Relaxed structures from a DFT study of the etch step *HfCl + HCl(g) → *HfCl-Cl + H (on 1 O) (HCl splitting its H-Cl bond; once the site has reacted with 1 HCl) on bare monoclinic HfO2(-111)

They can include metastable forms and reference structures, such as a clean host or a free molecule. Learned potentials proposed many of the starting structures, and made any amorphous part.

A slab (Cl2H2Hf36O72), relaxed in r2SCAN+rVV10 with the first 36 atoms held:
112
Lattice="11.8704 0 0 -4.9449 11.0328 0 0 0 25" pbc="T T F"
O 7.925 3.174 6
O 2.319 6.852 6
O -3.286 10.529 6
O 10.59 0.415 6.448
O 4.985 4.093 6.448
O -0.62 7.771 6.448
O 4.385 0.5 6.553
O -1.22 4.177 6.553
O 5.045 7.855 6.553
O 8.164 0.628 6.949
Hf 9.442 2.306 6.904
O 2.559 4.306 6.949
Hf 3.837 5.984 6.904
O -3.046 7.983 6.949
Hf -1.768 9.662 6.904
O 1.771 1.988 7.136
O 8.036 5.665 7.136
O 2.431 9.343 7.136
Hf 3.791 2.556 7.16
Hf -1.815 6.234 7.16
Hf 4.451 9.911 7.16
Hf 6.25 0.095 7.445
Hf 0.579 0.316 7.425
Hf 0.645 3.773 7.445
Hf 6.844 3.994 7.425
Hf 6.91 7.45 7.445
Hf 1.239 7.671 7.425
O 5.826 2.099 7.943
O 0.221 5.776 7.943
O 6.486 9.454 7.943
O -0.571 2.208 8.154
O 5.695 5.886 8.154
O 0.089 9.564 8.154
O 8.513 3.061 8.492
O 2.908 6.738 8.492
O -2.697 10.416 8.492
O 3.732 2.905 9.131
O -1.872 6.568 9.131
O 4.4 10.244 9.132
O 6.639 0.176 9.496
O 1.029 3.848 9.502
O 7.3 7.539 9.496
O 0.234 0.267 9.732
O 6.49 3.942 9.732
O 0.888 7.622 9.736
Hf 5.479 2.027 10.028
Hf 6.146 9.37 10.034
Hf -0.116 5.71 10.059
O 4.214 0.432 10.18
O -1.383 4.101 10.23
O 4.866 7.79 10.195
Hf -0.295 2.239 10.273
Hf 5.987 5.929 10.268
Hf 0.379 9.595 10.276
O 9.635 1.664 10.547
Hf 8.532 3.533 10.486
Hf 2.923 7.2 10.516
Hf -2.665 10.883 10.472
O 4.054 5.352 10.583
O -1.566 9.039 10.574
Hf 8.374 0.072 10.74
Hf 2.763 3.79 10.751
Hf -2.82 7.426 10.759
O 8.031 5.511 11.045
O 1.77 1.841 11.052
O 2.428 9.186 11.054
O 7.214 1.911 11.276
O 1.624 5.594 11.28
O -3.983 9.277 11.281
O 4.499 2.874 11.638
O -1.102 6.579 11.641
O 5.195 10.253 11.65
O -0.275 2.609 12.318
O 6.046 6.483 12.251
O 0.41 10.101 12.28
O 8.854 3.527 12.581
O -2.396 10.966 12.592
O 3.205 7.236 12.653
O 8.046 0.003 12.833
O 2.398 3.672 12.854
O -3.157 7.371 12.864
Hf 1.5 1.72 13.226
Hf 7.607 1.986 13.328
Hf 7.659 5.479 13.328
Hf 2.074 9.116 13.335
Hf -3.601 9.38 13.328
Hf 2.013 5.672 13.446
Hf 4.49 3.23 13.597
O 6.509 3.788 13.557
O 0.853 7.456 13.564
Hf 5.136 10.585 13.62
O 0.24 0.159 13.693
O 0.021 5.092 13.671
Hf -1.149 6.892 13.681
Hf -1.281 3.499 13.789
Hf 5.085 7.161 13.849
O 6.371 8.86 13.847
O 5.719 1.481 13.888
Hf -0.51 10.815 13.889
O 4.047 5.235 14.037
O 9.486 1.622 14.241
O -1.75 9.038 14.196
O 3.261 1.68 14.319
O 9.494 5.289 14.277
O 3.941 9.048 14.307
O 6.605 6.291 14.757
O 0.999 9.936 14.77
O 0.371 2.64 14.86
H 0.865 3.246 15.431
Cl 1.94 5.441 16.029
H 0.427 6.302 16.293
Cl -0.771 7.025 16.369

A slab (Cl2H2Hf36O72), relaxed in r2SCAN+rVV10 with the first 36 atoms held:
112
Lattice="11.8704 0 0 -4.9449 11.0328 0 0 0 25" pbc="T T F"
O 7.925 3.174 6
O 2.319 6.852 6
O -3.286 10.529 6
O 10.59 0.415 6.448
O 4.985 4.093 6.448
O -0.62 7.771 6.448
O 4.385 0.5 6.553
O -1.22 4.177 6.553
O 5.045 7.855 6.553
O 8.164 0.628 6.949
Hf 9.442 2.306 6.904
O 2.559 4.306 6.949
Hf 3.837 5.984 6.904
O -3.046 7.983 6.949
Hf -1.768 9.662 6.904
O 1.771 1.988 7.136
O 8.036 5.665 7.136
O 2.431 9.343 7.136
Hf 3.791 2.556 7.16
Hf -1.815 6.234 7.16
Hf 4.451 9.911 7.16
Hf 6.25 0.095 7.445
Hf 0.579 0.316 7.425
Hf 0.645 3.773 7.445
Hf 6.844 3.994 7.425
Hf 6.91 7.45 7.445
Hf 1.239 7.671 7.425
O 5.826 2.099 7.943
O 0.221 5.776 7.943
O 6.486 9.454 7.943
O -0.571 2.208 8.154
O 5.695 5.886 8.154
O 0.089 9.564 8.154
O 8.513 3.061 8.492
O 2.908 6.738 8.492
O -2.697 10.416 8.492
O 3.728 2.902 9.137
O -1.874 6.557 9.124
O 4.397 10.242 9.133
O 6.636 0.177 9.5
O 1.033 3.839 9.503
O 7.292 7.541 9.491
O 0.236 0.268 9.73
O 6.49 3.94 9.73
O 0.887 7.619 9.732
Hf 5.47 2.034 10.04
Hf -0.098 5.696 10.043
Hf 6.139 9.372 10.034
O 4.216 0.429 10.198
O -1.376 4.1 10.25
O 4.868 7.788 10.211
Hf -0.292 2.234 10.279
Hf 5.985 5.923 10.269
Hf 0.38 9.592 10.272
O 9.632 1.666 10.543
Hf 8.533 3.533 10.483
Hf 2.92 7.193 10.521
Hf -2.665 10.88 10.474
O 4.057 5.351 10.585
O -1.573 9.038 10.559
Hf 8.371 0.073 10.74
Hf -2.839 7.434 10.728
Hf 2.772 3.785 10.775
O 8.035 5.509 11.032
O 2.429 9.184 11.049
O 1.774 1.835 11.069
O 7.223 1.918 11.275
O 1.629 5.589 11.271
O -3.988 9.28 11.279
O -1.1 6.609 11.598
O 5.198 10.262 11.65
O 4.502 2.88 11.657
O -0.294 2.548 12.328
O 6.055 6.465 12.257
O 0.4 10.054 12.283
O 8.851 3.551 12.598
O -2.394 10.942 12.604
O 3.179 7.242 12.664
O -3.164 7.359 12.828
O 3.093 11.026 12.83
O 2.399 3.658 12.881
Hf 1.495 1.707 13.242
Hf 7.6 1.983 13.325
Hf 7.663 5.477 13.339
Hf 2.075 9.108 13.339
Hf -3.597 9.36 13.334
O -0.012 5.068 13.52
Hf 2.002 5.664 13.485
O 6.513 3.782 13.573
Hf -1.142 6.872 13.571
O 0.835 7.451 13.608
Hf 5.138 10.583 13.621
O 0.251 0.14 13.731
Hf 4.486 3.232 13.653
O 5.707 1.451 13.828
Hf -1.279 3.495 13.783
Hf 5.077 7.152 13.842
O 6.372 8.846 13.828
Hf -0.509 10.798 13.882
O 4.049 5.257 14.012
O 9.476 1.609 14.235
O -1.742 8.974 14.214
O -2.351 5.336 14.325
O 3.946 9.047 14.307
O 3.251 1.644 14.352
O 6.6 6.284 14.765
O 0.999 9.934 14.776
O 0.369 2.665 14.859
H 0.855 3.333 15.378
Cl 1.745 5.359 15.949
Cl 4.923 3.366 16.471
H 3.974 2.504 16.597

A slab (Cl2H2Hf36O72), relaxed in r2SCAN+rVV10 with the first 36 atoms held:
112
Lattice="11.8704 0 0 -4.9449 11.0328 0 0 0 25" pbc="T T F"
O 7.925 3.174 6
O 2.319 6.852 6
O -3.286 10.529 6
O 10.59 0.415 6.448
O 4.985 4.093 6.448
O -0.62 7.771 6.448
O 4.385 0.5 6.553
O -1.22 4.177 6.553
O 5.045 7.855 6.553
O 8.164 0.628 6.949
Hf 9.442 2.306 6.904
O 2.559 4.306 6.949
Hf 3.837 5.984 6.904
O -3.046 7.983 6.949
Hf -1.768 9.662 6.904
O 1.771 1.988 7.136
O 8.036 5.665 7.136
O 2.431 9.343 7.136
Hf 3.791 2.556 7.16
Hf -1.815 6.234 7.16
Hf 4.451 9.911 7.16
Hf 6.25 0.095 7.445
Hf 0.579 0.316 7.425
Hf 0.645 3.773 7.445
Hf 6.844 3.994 7.425
Hf 6.91 7.45 7.445
Hf 1.239 7.671 7.425
O 5.826 2.099 7.943
O 0.221 5.776 7.943
O 6.486 9.454 7.943
O -0.571 2.208 8.154
O 5.695 5.886 8.154
O 0.089 9.564 8.154
O 8.513 3.061 8.492
O 2.908 6.738 8.492
O -2.697 10.416 8.492
O 3.729 2.896 9.133
O -1.871 6.559 9.124
O 4.395 10.236 9.132
O 6.638 0.176 9.499
O 1.031 3.841 9.502
O 7.291 7.543 9.495
O 0.235 0.267 9.727
O 6.488 3.942 9.733
O 0.89 7.62 9.734
Hf 5.479 2.03 10.03
Hf -0.102 5.699 10.041
Hf 6.141 9.374 10.034
O 4.217 0.43 10.195
O -1.377 4.102 10.247
O 4.872 7.786 10.225
Hf -0.296 2.233 10.277
Hf 5.982 5.929 10.295
Hf 0.38 9.592 10.275
O 9.629 1.669 10.537
Hf 8.53 3.536 10.481
Hf 2.927 7.192 10.526
Hf -2.664 10.878 10.475
O 4.048 5.345 10.574
O -1.57 9.036 10.559
Hf 8.372 0.077 10.74
Hf -2.839 7.436 10.727
Hf 2.765 3.784 10.756
O 8.035 5.515 11.027
O 1.773 1.83 11.061
O 2.431 9.179 11.058
O 7.218 1.924 11.276
O 1.627 5.593 11.274
O -3.988 9.28 11.28
O 4.505 2.881 11.641
O -1.097 6.604 11.599
O 5.202 10.274 11.64
O -0.291 2.553 12.325
O 6.011 6.405 12.298
O 0.401 10.068 12.283
O 8.848 3.549 12.594
O -2.392 10.935 12.606
O 3.198 7.219 12.682
O 8.035 0.007 12.82
O -3.162 7.358 12.819
O 2.395 3.658 12.852
Hf 1.499 1.7 13.232
Hf 7.603 1.985 13.331
Hf 7.663 5.47 13.326
Hf 2.081 9.106 13.332
Hf -3.6 9.35 13.337
O 0.007 5.066 13.542
Hf 2.01 5.655 13.456
Hf 4.485 3.217 13.607
O 6.511 3.775 13.604
Hf -1.138 6.873 13.571
O 0.844 7.445 13.604
Hf 5.139 10.589 13.61
O 0.255 0.133 13.719
Hf -1.278 3.495 13.782
O 6.367 8.84 13.841
O 5.711 1.458 13.865
Hf -0.506 10.795 13.892
Hf 5.084 7.143 13.959
O 4.021 5.204 14.082
O 9.479 1.617 14.234
O -1.738 8.968 14.211
O 3.259 1.665 14.324
O -2.333 5.33 14.31
O 3.942 9.08 14.269
O 6.685 6.303 14.767
O 1.003 9.926 14.773
O 0.366 2.641 14.851
H 0.857 3.233 15.441
Cl 1.665 5.398 16
H 3.22 6.344 16.475
Cl 4.341 7.09 16.665
